Relaxed structures: P-4m2 InGaAs2(100) [zincblende (110)] on F-43m BN(110)

3 cells of InGaAs2(100) on 8 of BN(110), with [011] along [001]; the film is strained by +1.0% and −0.6% in the plane and +0.1% along its normal. The learned potential PET-MAD placed the film on the substrate, for up to three pairs of terminations. DFT then relaxed up to 6 Å on each side of the interface, with the rest of the substrate held and the rest of the film rigid, and the same atoms of each slab alone.

The interface (36 As, 88 B, 18 Ga, 18 In and 88 N atoms), relaxed in r2SCAN+rVV10:
248
Lattice="0 7.2211 0 -10.2122 0 0 0 0 53.76" pbc="T T F"
N -8.936 2.765 7.442
N -6.383 2.765 7.442
N -3.83 2.765 7.442
N -1.277 2.765 7.442
N -8.936 6.375 7.442
N -6.383 6.375 7.442
N -3.83 6.375 7.442
N -1.277 6.375 7.442
B -7.66 3.421 7.662
B -5.107 3.421 7.662
B -2.554 3.421 7.662
B -0.001 3.421 7.662
B -7.66 7.031 7.662
B -5.107 7.031 7.662
B -2.554 7.031 7.662
B -0.001 7.031 7.662
N -7.66 0.923 8.683
N -5.106 0.923 8.683
N -2.553 0.923 8.683
N 0 0.923 8.683
B -8.936 1.801 8.665
B -6.383 1.801 8.665
B -3.83 1.801 8.665
B -1.277 1.801 8.665
N -7.66 4.534 8.683
N -5.106 4.534 8.683
N -2.553 4.534 8.683
N 0 4.534 8.683
B -8.936 5.412 8.665
B -6.383 5.412 8.665
B -3.83 5.412 8.665
B -1.277 5.412 8.665
N -8.936 2.706 9.99
N -6.383 2.706 9.99
N -3.83 2.706 9.99
N -1.277 2.706 9.99
B -7.659 3.607 10.006
B -5.106 3.607 10.006
B -2.553 3.607 10.006
B 0 3.607 10.006
N -8.936 6.317 9.99
N -6.383 6.317 9.99
N -3.83 6.317 9.99
N -1.277 6.317 9.99
B -7.659 7.217 10.006
B -5.106 7.217 10.006
B -2.553 7.217 10.006
B 0 7.217 10.006
N -7.659 0.903 11.259
N -5.106 0.903 11.259
N -2.553 0.903 11.259
N 0 0.903 11.259
B -8.936 1.805 11.259
B -6.383 1.805 11.259
B -3.83 1.805 11.259
B -1.276 1.805 11.259
N -7.659 4.513 11.259
N -5.106 4.513 11.259
N -2.553 4.513 11.259
N 0 4.513 11.259
B -8.936 5.416 11.259
B -6.383 5.416 11.259
B -3.83 5.416 11.259
B -1.276 5.416 11.259
B -7.659 0 12.535
B -5.106 0 12.535
B -2.553 0 12.535
B 0 0 12.535
N -8.936 2.708 12.535
N -6.383 2.708 12.535
N -3.83 2.708 12.535
N -1.276 2.708 12.535
B -7.659 3.611 12.535
B -5.106 3.611 12.535
B -2.553 3.611 12.535
B 0 3.611 12.535
N -8.936 6.319 12.535
N -6.383 6.319 12.535
N -3.83 6.319 12.535
N -1.276 6.319 12.535
N -7.659 0.903 13.812
N -5.106 0.903 13.812
N -2.553 0.903 13.812
N 0 0.903 13.812
B -8.936 1.805 13.812
B -6.383 1.805 13.812
B -3.83 1.805 13.812
B -1.276 1.805 13.812
N -7.659 4.513 13.812
N -5.106 4.513 13.812
N -2.553 4.513 13.812
N 0 4.513 13.812
B -8.936 5.416 13.812
B -6.383 5.416 13.812
B -3.83 5.416 13.812
B -1.276 5.416 13.812
B -7.659 0 15.088
B -5.106 0 15.088
B -2.553 0 15.088
B 0 0 15.088
N -8.936 2.708 15.088
N -6.383 2.708 15.088
N -3.83 2.708 15.088
N -1.276 2.708 15.088
B -7.659 3.611 15.088
B -5.106 3.611 15.088
B -2.553 3.611 15.088
B 0 3.611 15.088
N -8.936 6.319 15.088
N -6.383 6.319 15.088
N -3.83 6.319 15.088
N -1.276 6.319 15.088
N -7.659 0.903 16.365
N -5.106 0.903 16.365
N -2.553 0.903 16.365
N 0 0.903 16.365
B -8.936 1.805 16.365
B -6.383 1.805 16.365
B -3.83 1.805 16.365
B -1.276 1.805 16.365
N -7.659 4.513 16.365
N -5.106 4.513 16.365
N -2.553 4.513 16.365
N 0 4.513 16.365
B -8.936 5.416 16.365
B -6.383 5.416 16.365
B -3.83 5.416 16.365
B -1.276 5.416 16.365
N -8.936 2.705 17.635
N -6.384 2.701 17.637
N -3.83 2.705 17.637
N -1.276 2.704 17.632
B -7.659 3.605 17.627
B -5.109 3.603 17.625
B -2.551 3.604 17.627
B -0.001 3.605 17.629
N -8.934 6.317 17.636
N -6.382 6.313 17.636
N -3.829 6.311 17.63
N -1.28 6.316 17.638
B -7.656 7.214 17.632
B -5.106 7.212 17.623
B -2.558 7.214 17.622
B 0.001 7.212 17.625
N -10.207 0.915 18.942
N -5.107 0.921 18.945
N -2.55 0.92 18.936
N -7.659 4.534 18.949
N -5.103 4.526 18.943
N -7.658 0.917 18.951
B -8.931 1.796 18.971
B -6.384 1.793 18.971
B -3.829 1.795 18.967
B -1.274 1.796 18.962
N -2.55 4.527 18.952
N 0 4.529 18.958
B -8.936 5.411 18.972
B -6.379 5.406 18.968
B -3.827 5.403 18.962
B -1.274 5.405 18.974
B -7.659 3.429 19.971
B -5.106 3.429 19.977
B -2.552 3.418 19.983
B -0.004 3.426 20.002
B -10.207 7.041 19.979
B -7.652 7.041 20.001
B -5.108 7.036 19.972
B -2.552 7.047 19.965
N -1.282 2.748 20.174
N -8.932 2.763 20.183
N -6.381 2.769 20.183
N -3.833 2.756 20.2
N -8.934 6.374 20.195
N -6.375 6.362 20.185
N -3.825 6.382 20.155
N -1.277 6.383 20.2
As -7.106 1.163 23.111
As -0.241 3.599 23.193
As -3.722 5.92 23.205
In -4.58 1.101 23.681
In -1.19 5.934 23.692
In -7.943 3.521 23.754
Ga -7.738 0.237 25.306
As -0.019 0.341 25.338
Ga -0.942 2.653 25.343
As -3.433 2.725 25.354
As -6.808 5.149 25.396
Ga -4.319 5.062 25.405
As -6.987 1.301 27.431
In -4.361 1.414 27.445
As -0.18 3.721 27.448
In -0.932 6.239 27.432
In -7.769 3.812 27.456
As -3.555 6.135 27.481
Ga -7.764 0.212 29.51
As -0.032 0.313 29.511
Ga -0.956 2.619 29.51
As -3.436 2.72 29.511
Ga -4.36 5.026 29.51
As -6.84 5.127 29.511
As -6.97 1.318 31.578
In -4.352 1.407 31.578
As -0.162 3.725 31.578
In -7.756 3.814 31.578
As -3.566 6.132 31.578
In -0.948 6.221 31.578
Ga -7.764 0.212 33.645
As -0.032 0.313 33.645
Ga -0.956 2.619 33.645
As -3.436 2.72 33.645
Ga -4.36 5.026 33.645
As -6.84 5.127 33.645
As -6.97 1.318 35.712
In -4.352 1.407 35.713
As -0.162 3.725 35.712
In -7.756 3.814 35.713
As -3.566 6.132 35.712
In -0.948 6.221 35.713
Ga -7.764 0.212 37.78
As -0.032 0.313 37.78
Ga -0.956 2.619 37.78
As -3.436 2.72 37.78
Ga -4.36 5.026 37.78
As -6.84 5.127 37.78
As -6.97 1.318 39.847
In -4.352 1.407 39.847
As -0.162 3.725 39.847
In -7.756 3.814 39.847
As -3.566 6.132 39.847
In -0.948 6.221 39.847
Ga -7.768 0.188 41.885
As -0.045 0.277 41.949
Ga -0.959 2.596 41.885
As -3.449 2.684 41.949
Ga -4.364 5.003 41.885
As -6.853 5.091 41.949
As -6.959 1.328 43.929
As -0.151 3.735 43.929
As -3.555 6.142 43.929
In -4.335 1.426 44.118
In -7.739 3.833 44.118
In -0.931 6.24 44.118
Ga -1.177 2.288 45.593
Ga -4.581 4.695 45.593
Ga -7.985 7.102 45.593
As -0.103 0.195 46.355
As -3.507 2.602 46.355
As -6.911 5.01 46.355

The strained slab of P-4m2 InGaAs2(100) [zincblende (110)] alone (36 As, 18 Ga and 18 In atoms), relaxed in r2SCAN+rVV10:
72
Lattice="0 7.2211 0 -10.2122 0 0 0 0 38.4" pbc="T T F"
As -7.099 1.142 7.597
As -0.291 3.549 7.597
As -3.695 5.955 7.598
In -4.593 1.076 8.216
In -7.997 3.483 8.215
In -1.189 5.89 8.216
Ga -7.745 0.23 9.789
As -0.022 0.319 9.832
Ga -0.937 2.636 9.789
As -3.426 2.726 9.831
Ga -4.341 5.043 9.79
As -6.83 5.133 9.831
As -6.982 1.306 11.901
In -4.357 1.409 11.919
As -0.173 3.712 11.901
In -7.76 3.816 11.919
As -3.577 6.12 11.901
In -0.952 6.223 11.919
Ga -7.759 0.214 13.973
As -0.027 0.315 13.973
Ga -0.951 2.621 13.973
As -3.431 2.722 13.973
Ga -4.355 5.028 13.973
As -6.835 5.129 13.973
As -6.965 1.32 16.04
In -4.348 1.409 16.041
As -0.157 3.727 16.04
In -7.752 3.816 16.041
As -3.561 6.134 16.04
In -0.944 6.223 16.041
Ga -7.759 0.214 18.107
As -0.027 0.315 18.108
Ga -0.951 2.621 18.107
As -3.431 2.722 18.108
Ga -4.355 5.028 18.107
As -6.835 5.129 18.108
As -6.965 1.32 20.174
In -4.348 1.409 20.175
As -0.157 3.727 20.174
In -7.752 3.816 20.175
As -3.561 6.134 20.174
In -0.944 6.223 20.175
Ga -7.759 0.214 22.242
As -0.027 0.315 22.242
Ga -0.951 2.621 22.242
As -3.431 2.722 22.242
Ga -4.355 5.028 22.242
As -6.835 5.129 22.242
As -6.965 1.32 24.309
In -4.348 1.409 24.31
As -0.157 3.727 24.309
In -7.752 3.816 24.31
As -3.561 6.134 24.309
In -0.944 6.223 24.31
Ga -7.763 0.191 26.347
Ga -0.955 2.598 26.347
Ga -4.359 5.005 26.347
As -0.041 0.279 26.411
As -3.445 2.686 26.411
As -6.849 5.094 26.411
As -6.955 1.33 28.391
As -0.146 3.737 28.391
As -3.551 6.144 28.391
In -4.33 1.429 28.58
In -7.734 3.836 28.58
In -0.926 6.243 28.58
Ga -1.172 2.291 30.055
Ga -4.576 4.698 30.055
Ga -7.98 7.105 30.055
As -0.099 0.198 30.817
As -3.502 2.605 30.817
As -6.907 5.012 30.817

The interface (36 As, 88 B, 18 Ga, 18 In and 88 N atoms), relaxed in r2SCAN+rVV10:
248
Lattice="0 7.2211 0 -10.2122 0 0 0 0 51.2" pbc="T T F"
N -8.936 2.765 6.582
N -6.383 2.765 6.582
N -3.83 2.765 6.582
N -1.277 2.765 6.582
N -8.936 6.375 6.582
N -6.383 6.375 6.582
N -3.83 6.375 6.582
N -1.277 6.375 6.582
B -7.66 3.421 6.801
B -5.107 3.421 6.801
B -2.554 3.421 6.801
B -0.001 3.421 6.801
B -7.66 7.031 6.801
B -5.107 7.031 6.801
B -2.554 7.031 6.801
B -0.001 7.031 6.801
N -7.66 0.923 7.823
N -5.106 0.923 7.823
N -2.553 0.923 7.823
N 0 0.923 7.823
B -8.936 1.801 7.805
B -6.383 1.801 7.805
B -3.83 1.801 7.805
B -1.277 1.801 7.805
N -7.66 4.534 7.823
N -5.106 4.534 7.823
N -2.553 4.534 7.823
N 0 4.534 7.823
B -8.936 5.412 7.805
B -6.383 5.412 7.805
B -3.83 5.412 7.805
B -1.277 5.412 7.805
N -8.936 2.706 9.13
N -6.383 2.706 9.13
N -3.83 2.706 9.13
N -1.277 2.706 9.13
B -7.659 3.607 9.146
B -5.106 3.607 9.146
B -2.553 3.607 9.146
B 0 3.607 9.146
N -8.936 6.317 9.13
N -6.383 6.317 9.13
N -3.83 6.317 9.13
N -1.277 6.317 9.13
B -7.659 7.217 9.146
B -5.106 7.217 9.146
B -2.553 7.217 9.146
B 0 7.217 9.146
N -7.659 0.903 10.398
N -5.106 0.903 10.398
N -2.553 0.903 10.398
N 0 0.903 10.398
B -8.936 1.805 10.398
B -6.383 1.805 10.398
B -3.83 1.805 10.398
B -1.276 1.805 10.398
N -7.659 4.513 10.398
N -5.106 4.513 10.398
N -2.553 4.513 10.398
N 0 4.513 10.398
B -8.936 5.416 10.398
B -6.383 5.416 10.398
B -3.83 5.416 10.398
B -1.276 5.416 10.398
B -7.659 0 11.675
B -5.106 0 11.675
B -2.553 0 11.675
B 0 0 11.675
N -8.936 2.708 11.675
N -6.383 2.708 11.675
N -3.83 2.708 11.675
N -1.276 2.708 11.675
B -7.659 3.611 11.675
B -5.106 3.611 11.675
B -2.553 3.611 11.675
B 0 3.611 11.675
N -8.936 6.319 11.675
N -6.383 6.319 11.675
N -3.83 6.319 11.675
N -1.276 6.319 11.675
N -7.659 0.903 12.951
N -5.106 0.903 12.951
N -2.553 0.903 12.951
N 0 0.903 12.951
B -8.936 1.805 12.951
B -6.383 1.805 12.951
B -3.83 1.805 12.951
B -1.276 1.805 12.951
N -7.659 4.513 12.951
N -5.106 4.513 12.951
N -2.553 4.513 12.951
N 0 4.513 12.951
B -8.936 5.416 12.951
B -6.383 5.416 12.951
B -3.83 5.416 12.951
B -1.276 5.416 12.951
B -7.659 0 14.228
B -5.106 0 14.228
B -2.553 0 14.228
B 0 0 14.228
N -8.936 2.708 14.228
N -6.383 2.708 14.228
N -3.83 2.708 14.228
N -1.276 2.708 14.228
B -7.659 3.611 14.228
B -5.106 3.611 14.228
B -2.553 3.611 14.228
B 0 3.611 14.228
N -8.936 6.319 14.228
N -6.383 6.319 14.228
N -3.83 6.319 14.228
N -1.276 6.319 14.228
N -7.659 0.903 15.504
N -5.106 0.903 15.504
N -2.553 0.903 15.504
N 0 0.903 15.504
B -8.936 1.805 15.504
B -6.383 1.805 15.504
B -3.83 1.805 15.504
B -1.276 1.805 15.504
N -7.659 4.513 15.504
N -5.106 4.513 15.504
N -2.553 4.513 15.504
N 0 4.513 15.504
B -8.936 5.416 15.504
B -6.383 5.416 15.504
B -3.83 5.416 15.504
B -1.276 5.416 15.504
N -8.937 2.707 16.774
N -6.381 2.702 16.778
N -3.831 2.705 16.773
N -1.278 2.705 16.777
B -7.657 3.602 16.763
B -5.106 3.604 16.763
B -2.555 3.603 16.766
B -0.003 3.602 16.76
N -8.938 6.316 16.775
N -6.384 6.315 16.77
N -3.827 6.313 16.779
N -1.276 6.311 16.78
B -7.662 7.212 16.758
B -5.105 7.21 16.759
B -2.55 7.212 16.764
B -0.002 7.214 16.769
N -10.21 0.916 18.092
N -7.661 0.917 18.08
N -5.106 0.919 18.075
N -2.554 0.916 18.083
B -8.935 1.794 18.105
B -6.384 1.792 18.108
B -3.831 1.795 18.103
B -1.276 1.792 18.11
N -7.662 4.526 18.082
N -5.107 4.525 18.088
N -2.554 4.525 18.093
N -0.001 4.527 18.082
B -8.937 5.406 18.108
B -6.385 5.402 18.101
B -3.829 5.4 18.11
B -1.277 5.403 18.115
B -7.659 3.426 19.115
B -5.108 3.417 19.12
B -2.555 3.422 19.139
B -0.003 3.424 19.11
B -10.211 7.042 19.14
B -7.662 7.032 19.106
B -5.107 7.04 19.103
B -2.55 7.04 19.12
N -3.835 2.748 19.319
N -8.936 2.767 19.318
N -6.387 2.755 19.335
N -1.274 2.753 19.326
N -8.934 6.366 19.328
N -6.382 6.375 19.299
N -3.832 6.376 19.328
N -1.276 6.371 19.335
As -9.516 1.299 22.316
As -2.662 3.784 22.349
As -6.112 6.075 22.403
Ga -7.192 0.967 23.098
Ga -0.342 3.406 23.098
Ga -3.774 5.835 23.13
In -3.535 2.56 24.549
In -0.115 0.133 24.562
In -6.933 4.942 24.638
As -2.731 0.07 24.773
As -6.157 2.436 24.757
As -9.553 4.848 24.781
As -9.447 1.391 26.724
As -2.652 3.802 26.722
Ga -6.956 1.297 26.809
Ga -0.163 3.704 26.814
Ga -3.543 6.124 26.807
As -6.027 6.207 26.756
As -2.752 0.027 28.838
In -0.135 0.116 28.839
As -6.157 2.434 28.838
In -3.539 2.523 28.839
As -9.561 4.841 28.838
In -6.943 4.93 28.839
Ga -6.95 1.327 30.905
As -9.431 1.429 30.906
Ga -0.142 3.735 30.905
As -2.622 3.836 30.906
Ga -3.546 6.142 30.905
As -6.026 6.243 30.906
As -2.752 0.027 32.973
In -0.135 0.116 32.973
As -6.157 2.434 32.973
In -3.539 2.523 32.973
As -9.561 4.841 32.973
In -6.943 4.93 32.973
Ga -6.95 1.327 35.04
As -9.431 1.429 35.04
Ga -0.142 3.735 35.04
As -2.622 3.836 35.04
Ga -3.546 6.142 35.04
As -6.026 6.243 35.04
As -2.752 0.027 37.107
In -0.135 0.116 37.108
As -6.157 2.434 37.107
In -3.539 2.523 37.108
As -9.561 4.841 37.107
In -6.943 4.93 37.108
Ga -6.95 1.327 39.175
As -9.431 1.429 39.175
Ga -0.142 3.735 39.175
As -2.622 3.836 39.175
Ga -3.546 6.142 39.175
As -6.026 6.243 39.175
As -2.767 0.014 41.246
In -0.141 0.118 41.227
As -6.171 2.421 41.246
In -3.545 2.525 41.227
As -9.575 4.829 41.246
In -6.949 4.932 41.227
As -9.424 1.427 43.325
As -2.616 3.834 43.325
As -6.02 6.241 43.325
Ga -6.937 1.333 43.364
Ga -0.129 3.74 43.364
Ga -3.533 6.148 43.364
In -3.789 2.187 44.939
In -7.193 4.594 44.939
In -0.385 7.001 44.939
As -6.294 2.251 45.562
As -9.698 4.658 45.562
As -2.89 7.065 45.562

The strained slab of P-4m2 InGaAs2(100) [zincblende (110)] alone (36 As, 18 Ga and 18 In atoms), relaxed in r2SCAN+rVV10:
72
Lattice="0 7.2211 0 -10.2122 0 0 0 0 38.4" pbc="T T F"
As -9.71 1.111 7.591
As -2.902 3.519 7.592
As -6.306 5.925 7.591
Ga -7.385 0.788 8.367
Ga -0.577 3.195 8.367
Ga -3.982 5.603 8.367
In -3.734 2.344 9.825
In -7.138 4.751 9.825
In -0.329 7.158 9.825
As -6.352 2.251 10.02
As -9.756 4.658 10.02
As -2.947 7.065 10.02
As -9.65 1.194 11.986
As -2.842 3.601 11.985
As -6.247 6.007 11.985
Ga -7.161 1.104 12.061
Ga -0.354 3.511 12.061
Ga -3.757 5.919 12.061
As -6.365 2.232 14.092
In -3.747 2.321 14.093
As -9.769 4.639 14.092
In -7.151 4.728 14.093
As -2.961 7.046 14.092
In -0.343 7.135 14.093
Ga -7.159 1.126 16.159
As -9.639 1.227 16.16
Ga -0.35 3.533 16.159
As -2.83 3.634 16.16
Ga -3.755 5.94 16.159
As -6.235 6.041 16.16
As -6.365 2.232 18.227
In -3.747 2.321 18.227
As -9.769 4.639 18.227
In -7.151 4.728 18.227
As -2.961 7.046 18.227
In -0.343 7.135 18.227
Ga -7.159 1.126 20.294
As -9.639 1.227 20.294
Ga -0.35 3.533 20.294
As -2.83 3.634 20.294
Ga -3.755 5.94 20.294
As -6.235 6.041 20.294
As -6.365 2.232 22.361
In -3.747 2.321 22.362
As -9.769 4.639 22.361
In -7.151 4.728 22.362
As -2.961 7.046 22.361
In -0.343 7.135 22.362
Ga -7.159 1.126 24.429
As -9.639 1.227 24.429
Ga -0.35 3.533 24.429
As -2.83 3.634 24.429
Ga -3.755 5.94 24.429
As -6.235 6.041 24.429
As -6.379 2.22 26.5
In -3.753 2.323 26.481
As -9.783 4.627 26.5
In -7.157 4.73 26.481
As -2.975 7.034 26.5
In -0.349 7.137 26.481
Ga -7.145 1.132 28.618
As -9.633 1.225 28.579
Ga -0.337 3.539 28.618
As -2.824 3.632 28.579
Ga -3.741 5.946 28.618
As -6.228 6.039 28.579
In -3.997 1.985 30.193
In -7.401 4.392 30.193
In -0.593 6.799 30.193
As -6.502 2.05 30.816
As -9.906 4.457 30.816
As -3.098 6.864 30.816
